Relaxed structures: I4/mcm Cr5B3(101) on P-4m2 AlGaAs2(001) [zincblende (100)]

2 cells of Cr5B3(101) on 4 of AlGaAs2(001), with [010] along [110]; the film is strained by +4.6% and +0.7% in the plane and −0.9% along its normal. The learned potential PET-MAD placed the film on the substrate, for up to three pairs of terminations. DFT then relaxed up to 6 Å on each side of the interface, with the rest of the substrate held and the rest of the film rigid, and the same atoms of each slab alone.

The interface (16 Al, 32 As, 30 B, 50 Cr and 16 Ga atoms), relaxed in r2SCAN+rVV10:
144
Lattice="3.9959 3.9959 0 -7.9918 7.9918 0 0 0 46.08" pbc="T T F"
Ga 0 0 6.823
Ga -3.996 3.996 6.823
As -0.003 2.283 6.871
As 0 5.709 6.874
As -3.998 6.279 6.871
As -3.996 9.705 6.874
Al -1.999 5.991 8.366
Al 1.997 5.99 8.368
Al -5.995 9.987 8.366
Al -1.999 9.986 8.368
As -2.003 3.994 9.804
As 2.004 3.992 9.803
As -5.999 7.989 9.804
As -1.992 7.988 9.803
Ga 0 0 11.217
Ga -3.996 3.996 11.217
Ga 0 3.996 11.217
Ga -3.996 7.992 11.217
As 0 1.998 12.638
As -3.996 5.994 12.638
As 0 5.994 12.638
As -3.996 9.99 12.638
Al -1.998 1.998 14.053
Al 1.998 1.998 14.053
Al -5.994 5.994 14.053
Al -1.998 5.994 14.053
As -1.998 3.996 15.468
As 1.998 3.996 15.468
As -5.994 7.992 15.468
As -1.998 7.992 15.468
Ga 0 0 16.889
Ga -3.996 3.996 16.889
Ga 0 3.996 16.889
Ga -3.996 7.992 16.889
As 0 1.998 18.31
As -3.996 5.994 18.31
As 0 5.994 18.31
As -3.996 9.99 18.31
Al -1.998 1.998 19.725
Al 1.998 1.998 19.725
Al -5.994 5.994 19.725
Al -1.998 5.994 19.725
As -1.998 3.996 21.14
As 1.998 3.996 21.14
As -5.994 7.992 21.14
As -1.998 7.992 21.14
Ga 0.005 4.051 22.541
Ga -4.006 4.018 22.565
Ga 3.979 4 22.551
Ga -3.976 7.96 22.556
As -0.047 2.055 23.932
As -3.97 9.968 23.944
As -3.926 5.981 24.039
As -0.082 6.028 23.998
Al -2.05 2.116 25.342
Al -6.022 9.873 25.28
Al -5.964 6 25.377
Al -1.986 5.944 25.605
As 2.16 3.969 26.459
As -6.14 7.992 26.833
As -1.732 8.073 26.913
Ga -0.144 4.558 27.419
As -2.458 3.389 27.511
Ga -4.094 9.508 27.612
Cr -2.109 5.94 28.2
Cr 3.91 4.032 28.301
B 1.824 4.356 28.531
B -4.153 6.338 28.531
Cr -0.299 8.253 28.898
Cr -0.791 2.03 29.043
Cr -2.812 7.98 29.094
Cr 1.721 2.213 29.157
Cr -5.36 7.951 29.25
Cr 0.64 5.974 29.328
B 0.462 3.819 29.538
B -5.565 5.829 29.473
Cr -1.669 4.273 29.892
Cr -3.65 10.296 29.938
B -1.315 6.565 30.18
B -7.309 8.533 30.266
Cr 2.399 4.202 30.576
Cr -3.592 6.186 30.569
B -4.005 8.318 30.848
B -1.99 2.327 30.86
Cr 0.129 2.511 31.277
Cr -1.873 8.486 31.256
Cr 0.206 5.01 31.385
Cr -5.766 6.991 31.383
Cr 0.331 7.547 31.526
Cr -5.678 9.515 31.506
B -1.527 3.701 31.95
B -3.527 9.689 31.95
Cr -1.969 5.814 32.246
Cr -3.983 11.806 32.266
B 1.752 3.468 32.574
B -4.246 5.469 32.572
Cr 2.088 5.739 32.895
Cr -3.9 7.742 32.892
B -0.026 6.188 33.182
B -6.019 8.176 33.183
Cr -0.183 4.035 33.627
Cr -2.181 10.029 33.627
Cr -2.704 3.938 33.741
Cr -4.702 9.931 33.741
Cr 0.769 1.844 33.854
Cr -1.229 7.838 33.854
B -1.389 5.692 34.301
B -7.383 7.69 34.301
Cr 2.477 4.142 34.586
Cr -3.516 6.14 34.586
B -1.157 2.406 34.91
B -3.155 8.4 34.91
Cr 0.577 6.039 35.227
Cr -5.416 8.037 35.227
B 2.111 2.183 35.515
B -3.883 4.181 35.515
Cr -1.726 4.331 35.967
Cr -3.724 10.325 35.967
Cr 0.359 0.886 36.093
Cr -1.639 6.88 36.093
Cr 0.456 3.364 36.243
Cr -1.542 9.358 36.243
B 2.583 3.55 36.616
B -3.411 5.548 36.616
Cr 2.176 5.661 36.898
Cr -3.817 7.659 36.898
B -0.083 5.294 37.282
B -6.077 7.292 37.282
Cr 0.269 7.536 37.537
Cr -5.725 9.534 37.537
B 0.181 2.027 38.066
B -1.817 8.021 38.066
Cr -2.093 5.857 38.203
Cr -4.091 11.851 38.203
Cr -1.111 3.646 38.429
Cr -3.109 9.64 38.429
Cr 1.498 3.848 38.478
Cr -4.495 5.846 38.478
B -1.245 1.564 38.947
B -3.243 7.558 38.947
Cr 0.778 6.184 39.126
Cr -5.216 8.182 39.126
B -2.89 4.313 39.272
B -4.888 10.307 39.272

The strained slab of I4/mcm Cr5B3(101) alone (30 B and 50 Cr atoms), relaxed in r2SCAN+rVV10:
80
Lattice="3.9959 3.9959 0 -7.9918 7.9918 0 0 0 24" pbc="T T F"
Cr 3.891 3.929 6.57
B 1.841 4.33 6.647
Cr -2.102 5.927 6.57
B -4.153 6.328 6.647
Cr -0.782 1.968 7.247
Cr -2.78 7.962 7.247
Cr 1.763 2.227 7.282
Cr -0.235 8.221 7.282
B 0.349 3.862 7.413
B -5.645 5.86 7.413
Cr 0.639 6.023 7.451
Cr -5.355 8.021 7.451
Cr -1.727 4.37 8.046
Cr -3.725 10.363 8.046
B -1.315 6.587 8.429
B -7.309 8.585 8.429
Cr 2.383 4.228 8.745
Cr -3.611 6.225 8.745
B -2.013 2.362 8.979
B -4.011 8.356 8.979
Cr 0.116 2.544 9.402
Cr -1.882 8.538 9.402
Cr 0.222 5.005 9.51
Cr -5.772 7.003 9.51
Cr 0.306 7.561 9.677
Cr -5.688 9.559 9.677
B -1.538 3.723 10.083
B -3.535 9.717 10.083
Cr -1.991 5.828 10.419
Cr -3.989 11.822 10.419
B 1.739 3.493 10.725
B -4.255 5.491 10.725
Cr 2.088 5.769 11.032
Cr -3.906 7.767 11.032
B -0.032 6.19 11.327
B -6.026 8.188 11.327
Cr -0.19 4.049 11.777
Cr -2.188 10.043 11.777
Cr -2.711 3.952 11.891
Cr -4.708 9.945 11.891
Cr 0.762 1.858 12.004
Cr -1.236 7.852 12.004
B -1.396 5.706 12.45
B -7.39 7.704 12.45
Cr 2.47 4.156 12.735
Cr -3.523 6.154 12.735
B -1.163 2.42 13.06
B -3.161 8.414 13.06
Cr 0.571 6.053 13.376
Cr -5.423 8.051 13.376
B 2.104 2.197 13.664
B -3.89 4.195 13.664
Cr -1.733 4.345 14.116
Cr -3.731 10.339 14.116
Cr 0.352 0.9 14.242
Cr -1.646 6.894 14.242
Cr 0.449 3.378 14.393
Cr -1.549 9.372 14.393
B 2.576 3.564 14.765
B -3.418 5.562 14.765
Cr 2.17 5.675 15.048
Cr -3.824 7.673 15.048
B -0.09 5.308 15.431
B -6.083 7.306 15.431
Cr 0.262 7.55 15.686
Cr -5.732 9.548 15.686
B 0.174 2.041 16.216
B -1.824 8.035 16.216
Cr -2.099 5.871 16.353
Cr -4.098 11.865 16.353
Cr -1.118 3.66 16.578
Cr 1.491 3.862 16.627
Cr -4.502 5.86 16.627
Cr -3.115 9.654 16.578
B -1.252 1.578 17.097
B -3.249 7.572 17.097
Cr 0.771 6.198 17.276
Cr -5.223 8.196 17.276
B -2.897 4.327 17.422
B -4.895 10.321 17.422

The interface (16 Al, 32 As, 30 B, 50 Cr and 16 Ga atoms), relaxed in r2SCAN+rVV10:
144
Lattice="3.9959 3.9959 0 -7.9918 7.9918 0 0 0 46.08" pbc="T T F"
Ga 0 0 6.787
As -0.003 2.283 6.836
Ga -3.996 3.996 6.787
As 0 5.709 6.839
As -3.998 6.279 6.836
As -3.996 9.705 6.839
Al -1.999 5.991 8.331
Al 1.997 5.99 8.332
Al -5.995 9.987 8.331
Al -1.999 9.986 8.332
As -2.003 3.994 9.769
As 2.004 3.992 9.768
As -5.999 7.989 9.769
As -1.992 7.988 9.768
Ga 0 0 11.182
Ga -3.996 3.996 11.182
Ga 0 3.996 11.182
Ga -3.996 7.992 11.182
As 0 1.998 12.603
As -3.996 5.994 12.603
As 0 5.994 12.603
As -3.996 9.99 12.603
Al -1.998 1.998 14.018
Al 1.998 1.998 14.018
Al -5.994 5.994 14.018
Al -1.998 5.994 14.018
As -1.998 3.996 15.432
As 1.998 3.996 15.432
As -5.994 7.992 15.432
As -1.998 7.992 15.432
Ga 0 0 16.854
Ga -3.996 3.996 16.854
Ga 0 3.996 16.854
Ga -3.996 7.992 16.854
As 0 1.998 18.274
As -3.996 5.994 18.274
As 0 5.994 18.274
As -3.996 9.99 18.274
Al -1.998 1.998 19.689
Al 1.998 1.998 19.689
Al -5.994 5.994 19.689
Al -1.998 5.994 19.689
As -1.998 3.996 21.104
As 1.998 3.996 21.104
As -5.994 7.992 21.104
As -1.998 7.992 21.104
Ga -0.002 0.047 22.501
Ga -0.005 4.033 22.505
Ga -3.995 7.959 22.504
Ga 0.005 7.982 22.56
As -4.008 9.997 23.834
As -0.046 2.068 23.928
As -3.949 5.989 24
As -0.025 5.965 24.009
Al 1.995 2.064 25.26
Al -2.044 9.933 25.282
Al -2.007 2.015 25.41
Al -1.982 5.952 25.522
As -6.171 7.994 26.533
As 2.234 3.982 26.768
As -1.508 8.009 26.814
As -2.507 3.918 27.025
Ga -3.885 9.419 27.28
Ga -0.048 4.065 27.77
Cr -1.831 5.906 28.383
B 0.393 6.135 28.485
Cr -7.792 7.923 28.457
B -5.52 8.136 28.453
B -2.422 7.98 28.705
B -0.27 1.927 28.786
Cr -0.185 8.113 28.965
Cr 2.021 4.611 29.258
Cr -4.05 6.595 29.308
Cr 1.798 1.96 29.417
Cr -1.947 3.09 29.455
Cr -3.978 9.078 29.632
B -1.815 9.292 29.746
B 0.225 3.284 29.828
Cr -0.327 5.349 30.191
Cr -6.255 7.365 30.217
B -2.568 5.059 30.386
B -4.518 11.077 30.463
Cr -0.192 1.331 30.801
Cr -2.176 7.312 30.767
B 1.679 5.742 31.087
B -4.291 7.718 31.149
Cr 1.528 3.623 31.525
Cr -4.469 5.604 31.467
Cr -0.979 3.5 31.656
Cr -2.938 9.484 31.677
Cr 0.507 7.42 31.75
Cr -5.514 9.413 31.779
B 0.326 5.268 32.212
B -5.662 7.255 32.231
Cr -1.802 5.711 32.488
Cr -3.79 11.697 32.52
B 0.553 1.983 32.826
B -1.441 7.971 32.808
Cr 2.278 5.633 33.136
Cr -3.713 7.625 33.152
B -2.162 3.758 33.435
B -4.159 9.752 33.435
Cr -0.014 3.916 33.882
Cr -2.012 9.91 33.882
Cr 0.082 6.437 33.995
Cr -5.912 8.435 33.995
Cr 2.179 2.965 34.108
Cr -3.815 4.963 34.108
B -1.669 5.121 34.553
B -3.667 11.115 34.553
Cr -0.112 1.255 34.846
Cr -2.11 7.249 34.846
B 1.625 4.889 35.154
B -4.369 6.887 35.154
Cr -2.026 3.154 35.474
Cr -4.024 9.148 35.474
B -0.146 7.617 35.79
B -6.14 9.615 35.79
Cr -0.291 5.464 36.212
Cr -6.285 7.462 36.212
Cr 3.156 3.374 36.379
Cr -2.838 5.372 36.379
Cr 0.67 3.277 36.487
Cr -1.328 9.271 36.487
B 0.498 1.141 36.893
B -1.5 7.134 36.893
Cr 2.355 5.56 37.139
Cr -3.638 7.558 37.139
B -1.281 3.848 37.457
B -3.279 9.842 37.457
Cr 0.495 7.426 37.824
Cr -5.499 9.424 37.824
B 1.979 3.55 38.365
B -4.015 5.548 38.365
Cr -1.851 5.779 38.431
Cr -3.849 11.773 38.431
Cr 0.063 2.371 38.621
Cr 0.381 4.957 38.592
Cr -5.613 6.955 38.592
Cr -1.935 8.365 38.621
B 2.489 4.997 39.209
B -3.505 6.995 39.209
Cr -1.969 3.049 39.3
Cr -3.967 9.043 39.3

The strained slab of I4/mcm Cr5B3(101) alone (30 B and 50 Cr atoms), relaxed in r2SCAN+rVV10:
80
Lattice="3.9959 3.9959 0 -7.9918 7.9918 0 0 0 24" pbc="T T F"
B 0.452 6.276 6.592
B -5.542 8.274 6.592
Cr -1.703 5.954 6.745
Cr -7.697 7.952 6.745
B -0.306 1.941 6.882
B -2.304 7.935 6.882
Cr 1.778 2.055 7.42
Cr 1.97 4.654 7.383
Cr -4.024 6.652 7.383
Cr -0.22 8.049 7.42
Cr -1.986 3.077 7.664
B 0.159 3.366 7.743
Cr -3.983 9.07 7.664
B -1.839 9.36 7.743
Cr -0.319 5.392 8.31
Cr -6.312 7.39 8.31
B -2.562 5.066 8.575
B -4.56 11.06 8.575
Cr -0.183 1.357 8.942
Cr -2.181 7.351 8.942
B 1.695 5.755 9.227
B -4.299 7.753 9.227
Cr 1.506 3.634 9.61
Cr -4.487 5.632 9.61
Cr -0.962 3.523 9.77
Cr -2.96 9.517 9.77
Cr 0.489 7.446 9.886
Cr -5.504 9.444 9.886
B 0.326 5.287 10.335
B -5.668 7.285 10.335
Cr -1.805 5.737 10.636
Cr -3.803 11.731 10.636
B 0.554 2.004 10.947
B -1.444 7.998 10.947
Cr 2.272 5.646 11.258
Cr -3.722 7.644 11.258
B -2.164 3.779 11.554
B -4.162 9.773 11.554
Cr -0.017 3.937 12.001
Cr -2.015 9.931 12.001
Cr 0.079 6.458 12.114
Cr -5.915 8.456 12.114
Cr 2.176 2.986 12.227
Cr -3.818 4.984 12.227
B -1.672 5.142 12.673
B -3.67 11.136 12.673
Cr -0.115 1.277 12.965
Cr -2.112 7.271 12.965
B 1.622 4.911 13.274
B -4.372 6.909 13.274
Cr -2.029 3.175 13.593
Cr -4.027 9.169 13.593
B -0.149 7.638 13.909
B -6.143 9.636 13.909
Cr -0.294 5.486 14.332
Cr -6.287 7.484 14.332
Cr 3.153 3.396 14.498
Cr -2.841 5.393 14.498
Cr 0.667 3.299 14.606
Cr -1.331 9.293 14.606
B 0.495 1.162 15.012
B -1.503 7.156 15.012
Cr 2.353 5.582 15.258
Cr -3.641 7.58 15.258
B -1.284 3.87 15.576
B -3.281 9.863 15.576
Cr 0.492 7.448 15.943
Cr -5.502 9.446 15.943
B 1.976 3.571 16.484
B -4.018 5.569 16.484
Cr -1.854 5.801 16.55
Cr -3.852 11.795 16.55
Cr 0.06 2.393 16.74
Cr 0.378 4.978 16.711
Cr -5.616 6.976 16.711
Cr -1.938 8.386 16.74
B 2.486 5.019 17.329
B -3.508 7.017 17.329
Cr -1.972 3.071 17.42
Cr -3.97 9.064 17.42

The interface (16 Al, 32 As, 30 B, 50 Cr and 16 Ga atoms), relaxed in r2SCAN+rVV10:
144
Lattice="3.9959 3.9959 0 -7.9918 7.9918 0 0 0 46.08" pbc="T T F"
Ga 0 0 6.685
As -0.003 2.283 6.734
Ga -3.996 3.996 6.685
As 0 5.709 6.737
As -3.998 6.279 6.734
As -3.996 9.705 6.737
Al -1.999 5.991 8.228
Al 1.997 5.99 8.23
Al -5.995 9.987 8.228
Al -1.999 9.986 8.23
As -2.003 3.994 9.666
As 2.004 3.992 9.666
As -5.999 7.989 9.666
As -1.992 7.988 9.666
Ga 0 0 11.079
Ga -3.996 3.996 11.079
Ga 0 3.996 11.079
Ga -3.996 7.992 11.079
As 0 1.998 12.5
As -3.996 5.994 12.5
As 0 5.994 12.5
As -3.996 9.99 12.5
Al -1.998 1.998 13.915
Al 1.998 1.998 13.915
Al -5.994 5.994 13.915
Al -1.998 5.994 13.915
As -1.998 3.996 15.33
As 1.998 3.996 15.33
As -5.994 7.992 15.33
As -1.998 7.992 15.33
Ga 0 0 16.751
Ga -3.996 3.996 16.751
Ga 0 3.996 16.751
Ga -3.996 7.992 16.751
As 0 1.998 18.172
As -3.996 5.994 18.172
As 0 5.994 18.172
As -3.996 9.99 18.172
Al -1.998 1.998 19.587
Al 1.998 1.998 19.587
Al -5.994 5.994 19.587
Al -1.998 5.994 19.587
As -1.998 3.996 21.002
As 1.998 3.996 21.002
As -5.994 7.992 21.002
As -1.998 7.992 21.002
Ga -0.004 0.064 22.411
Ga 0.003 4.032 22.425
Ga -3.983 7.933 22.411
Ga -0.014 7.944 22.422
As -3.948 9.996 23.729
As -3.998 5.912 23.839
As -0.015 2.075 23.861
As -0.034 5.981 23.939
Al -5.896 10.022 25.131
Al -2.042 9.973 25.231
Al -2.006 2.087 25.339
Al -2.062 5.845 25.381
As 2.267 4.02 26.561
As -2.315 7.949 26.584
As -6.486 8.188 26.579
As -2.211 3.856 27.127
Ga -4.593 6.784 27.192
Ga 0.246 3.663 27.813
B 0.824 1.563 28.17
B -1.199 7.721 28.239
Cr -1.268 1.536 28.727
Cr 2.573 3.079 28.816
Cr -3.551 5.154 28.816
Cr -5.502 8.555 28.946
Cr 0.468 6.587 29.001
Cr -3.263 7.639 28.959
B -1.65 6.33 29.19
B -7.651 8.28 29.257
Cr -1.286 4.268 29.606
Cr -3.241 10.2 29.671
B 1.028 4.597 29.893
B -4.955 6.596 29.982
Cr 0.721 2.318 30.18
Cr -1.268 8.347 30.246
B -3.157 3.892 30.558
B -5.146 9.871 30.569
Cr 2.997 4.017 30.961
Cr -2.975 6.025 30.996
Cr -0.473 6.108 31.063
Cr -6.46 8.106 31.084
Cr -1.957 2.195 31.208
Cr -3.958 8.191 31.258
B -1.784 4.353 31.647
B -3.785 10.358 31.665
Cr 0.322 3.926 31.936
Cr -5.668 5.92 31.972
B -0.011 1.66 32.25
B -2.009 7.654 32.279
Cr -3.725 3.985 32.602
Cr -5.746 9.982 32.595
B 0.698 5.863 32.88
B -5.307 7.868 32.898
Cr -1.445 5.716 33.323
Cr -7.446 7.722 33.335
Cr -1.552 3.186 33.444
Cr -3.55 9.18 33.444
Cr 2.348 4.66 33.557
Cr -3.646 6.658 33.557
B 0.203 4.5 34.004
B -5.791 6.498 34.004
Cr 0.649 2.374 34.302
Cr -1.349 8.368 34.302
B -3.084 4.729 34.621
B -5.082 10.723 34.621
Cr 0.546 6.466 34.927
Cr -5.447 8.464 34.927
B -1.305 2.01 35.213
B -3.302 8.004 35.213
Cr -1.154 4.163 35.674
Cr -3.152 10.157 35.674
Cr 1.369 4.249 35.779
Cr -4.625 6.247 35.779
Cr -0.096 0.36 35.921
Cr -2.094 6.354 35.921
B 0.056 2.491 36.355
B -1.942 8.485 36.355
Cr -3.816 4.081 36.638
Cr -5.814 10.075 36.638
B -0.218 5.818 36.996
B -6.212 7.816 36.996
Cr -1.979 2.156 37.195
Cr -3.977 8.15 37.195
B 2.565 4.02 37.572
B -3.429 6.018 37.572
Cr 0.4 3.869 37.995
Cr -5.594 5.867 37.995
Cr -1.818 4.753 38.213
Cr -3.816 10.746 38.213
Cr 0.27 1.387 38.25
Cr -1.728 7.381 38.25
B 2.074 2.708 38.733
B -3.92 4.706 38.733
Cr 0.685 6.615 38.84
Cr -5.309 8.613 38.84
B -1.186 2.852 39.079
B -3.184 8.845 39.079
Cr 2.366 4.815 39.414
Cr -3.628 6.813 39.414

The strained slab of I4/mcm Cr5B3(101) alone (30 B and 50 Cr atoms), relaxed in r2SCAN+rVV10:
80
Lattice="3.9959 3.9959 0 -7.9918 7.9918 0 0 0 25.6" pbc="T T F"
B 0.833 1.633 7.227
B -1.165 7.626 7.227
Cr 2.335 3.127 7.774
Cr -3.659 5.125 7.774
Cr -1.213 1.727 7.903
B -1.695 6.18 7.943
Cr -3.211 7.719 7.903
B -7.689 8.178 7.943
Cr 0.452 6.536 7.981
Cr -5.542 8.534 7.981
Cr -1.205 4.18 8.562
Cr -3.203 10.174 8.562
B 1.038 4.592 8.885
B -4.955 6.59 8.885
Cr 0.704 2.337 9.202
Cr -1.294 8.331 9.202
B -3.13 3.899 9.466
B -5.128 9.893 9.466
Cr 3.005 4.02 9.914
Cr -2.989 6.018 9.914
Cr -0.484 6.11 9.994
Cr -6.477 8.108 9.994
Cr -1.931 2.194 10.177
Cr -3.929 8.188 10.177
B -1.781 4.356 10.575
B -3.779 10.35 10.575
Cr 0.317 3.918 10.911
Cr -5.677 5.916 10.911
B -0.012 1.643 11.226
B -2.01 7.637 11.226
Cr -3.727 3.981 11.533
Cr -5.725 9.975 11.533
B 0.679 5.865 11.822
B -5.315 7.863 11.822
Cr -1.458 5.707 12.276
Cr -7.451 7.705 12.276
Cr -1.556 3.185 12.388
Cr -3.554 9.179 12.388
Cr 2.344 4.659 12.5
Cr -3.65 6.657 12.5
B 0.198 4.5 12.947
B -5.796 6.497 12.947
Cr 0.644 2.373 13.245
Cr -1.354 8.367 13.245
B -3.089 4.728 13.564
B -5.087 10.722 13.564
Cr 0.542 6.465 13.87
Cr -5.452 8.463 13.87
B -1.309 2.009 14.156
B -3.307 8.003 14.156
Cr -1.159 4.162 14.617
Cr -3.157 10.156 14.617
Cr 1.365 4.248 14.722
Cr -4.629 6.245 14.722
Cr -0.101 0.359 14.864
Cr -2.099 6.353 14.864
B 0.052 2.49 15.298
B -1.946 8.484 15.298
Cr -3.821 4.08 15.582
Cr -5.819 10.074 15.582
B -0.223 5.817 15.939
B -6.217 7.815 15.939
Cr -1.984 2.155 16.138
Cr -3.982 8.149 16.138
B 2.56 4.019 16.515
B -3.433 6.017 16.515
Cr 0.395 3.868 16.939
Cr -5.599 5.866 16.939
Cr 0.265 1.386 17.193
Cr -1.823 4.752 17.156
Cr -1.733 7.38 17.193
Cr -3.82 10.745 17.156
B 2.069 2.707 17.676
B -3.925 4.705 17.676
Cr 0.68 6.614 17.783
Cr -5.314 8.612 17.783
B -1.191 2.851 18.022
B -3.189 8.845 18.022
Cr 2.361 4.814 18.357
Cr -3.633 6.812 18.357
